Relaxed surfaces of CsYTiNbFO6 (P21)

Miller indices refer to the conventional cell with roughly a = 5.3 Å, b = 5.4 Å, c = 11.1 Å, beta = 90.2°. A slab's termination, or an adsorbate's site, needn't be the most stable one. Unless it was free, the lattice is the bulk crystal's, which may come from another functional.

A (001) slab (4 Cs, 4 F, 4 Nb, 24 O, 4 Ti and 4 Y atoms), relaxed in r2SCAN with the first 26 atoms held:
44
Lattice="5.2789 0 0 0 5.3747 0 0 0 39.1466" pbc="T T F"
Y 3.845 0.284 13.873
F 4.478 2.55 13.86
Y 1.468 2.971 13.861
F 0.835 5.238 13.874
O 2.475 1.511 15.321
O 2.844 4.176 15.329
O 4.993 1.048 15.9
O 0.298 3.739 15.897
Ti 1.34 0.035 16.169
Nb 4.005 2.707 16.182
O 1.601 0.113 17.804
O 3.747 2.797 17.904
Cs 4.035 0.12 19.543
Cs 1.294 2.807 19.603
O 1.583 0.11 21.242
O 3.728 2.8 21.342
Nb 1.324 0.019 22.964
Ti 3.99 2.723 22.978
O 5.032 1.052 23.249
O 0.336 3.736 23.246
O 2.486 1.489 23.818
O 2.855 4.198 23.826
Y 3.862 0.284 25.286
F 4.495 2.55 25.273
Y 1.485 2.971 25.274
F 0.852 5.238 25.287
Cs 1.041 2.796 8.678
O 1.592 0.116 9.801
O 3.642 2.793 9.93
Nb 1.314 0.018 11.529
Ti 3.95 2.718 11.569
O 5.02 1.051 11.831
O 0.339 3.708 11.783
O 2.47 1.493 12.405
O 2.847 4.197 12.42
O 2.483 1.51 26.726
O 2.86 4.181 26.741
O 0.31 3.739 27.316
O 4.99 1.021 27.363
Ti 1.38 0.031 27.578
Nb 4.016 2.705 27.618
O 1.688 0.106 29.217
O 3.738 2.803 29.346
Cs 4.288 0.108 30.468
